Relaxed crystal structures

BaFe(CO3)2 (R-3), relaxed in r2SCAN:
{"group": "R-3", "cell": {"a": 5.074, "c": 16.71}, "sites": [["Ba", "3a", 0, 0, 0], ["Fe", "3b", 0, 0, 0.5], ["C", "6c", 0, 0, 0.2404], ["O", "18f", 0.1143, 0.2902, 0.2427]]}

KFe(CO3)2 (R-3), relaxed in r2SCAN:
{"group": "R-3", "cell": {"a": 4.85, "c": 17.917}, "sites": [["K", "3a", 0, 0, 0], ["Fe", "3b", 0, 0, 0.5], ["C", "6c", 0, 0, 0.2297], ["O", "18f", 0.0589, 0.2891, 0.2316]]}

LiFe(CO3)2 (R-3), relaxed in r2SCAN:
{"group": "R-3", "cell": {"a": 4.629, "c": 14.933}, "sites": [["Li", "3a", 0, 0, 0], ["Fe", "3b", 0, 0, 0.5], ["C", "6c", 0, 0, 0.2454], ["O", "18f", 0.0148, 0.2844, 0.2459]]}

CsFe(CO3)2 (R-3), relaxed in HSE06:
{"group": "R-3", "cell": {"a": 4.887, "c": 20.527}, "sites": [["Cs", "3a", 0, 0, 0], ["Fe", "3b", 0, 0, 0.5], ["C", "6c", 0, 0, 0.2211], ["O", "18f", 0.0679, 0.2888, 0.2232]]}

KCr(CO3)2 (R-3), relaxed in r2SCAN:
{"group": "R-3", "cell": {"a": 4.778, "c": 18.137}, "sites": [["K", "3a", 0, 0, 0], ["Cr", "3b", 0, 0, 0.5], ["C", "6c", 0, 0, 0.2272], ["O", "18f", 0.0486, 0.2896, 0.2293]]}

TlFe(CO3)2 (R-3), relaxed in r2SCAN:
{"group": "R-3", "cell": {"a": 4.852, "c": 19.013}, "sites": [["Tl", "3a", 0, 0, 0], ["Fe", "3b", 0, 0, 0.5], ["C", "6c", 0, 0, 0.2258], ["O", "18f", 0.059, 0.289, 0.2277]]}

CuFe(CO3)2 (P-1), relaxed in r2SCAN:
{"group": "P-1", "cell": {"a": 4.624, "b": 4.64, "c": 5.603, "alpha": 88.75, "beta": 66.66, "gamma": 61.32}, "sites": [["Cu", "1a", 0, 0, 0], ["Fe", "1g", 0, 0.5, 0.5], ["C", "2i", 0.4869, 0.7698, 0.2569], ["O", "2i", 0.2218, 0.048, 0.2532], ["O", "2i", 0.2259, 0.2393, 0.7491], ["O", "2i", 0.4693, 0.5045, 0.2653]]}

CsFe(CO3)2 (R-3c), relaxed in r2SCAN:
{"group": "R-3c", "cell": {"a": 4.883, "c": 40.82}, "sites": [["Cs", "6a", 0, 0, 0.25], ["Fe", "6b", 0, 0, 0], ["C", "12c", 0, 0, 0.3607], ["O", "36f", 0.9346, 0.7106, 0.3617]]}

CsFe(CO3)2 (I-42d), relaxed in r2SCAN:
{"group": "I-42d", "cell": {"a": 6.513, "c": 15.137}, "sites": [["Fe", "4a", 0, 0, 0], ["Cs", "4b", 0, 0, 0.5], ["C", "8d", 0.8896, 0.25, 0.125], ["O", "8d", 0.0827, 0.25, 0.125], ["O", "16e", 0.7873, 0.1504, 0.0653]]}
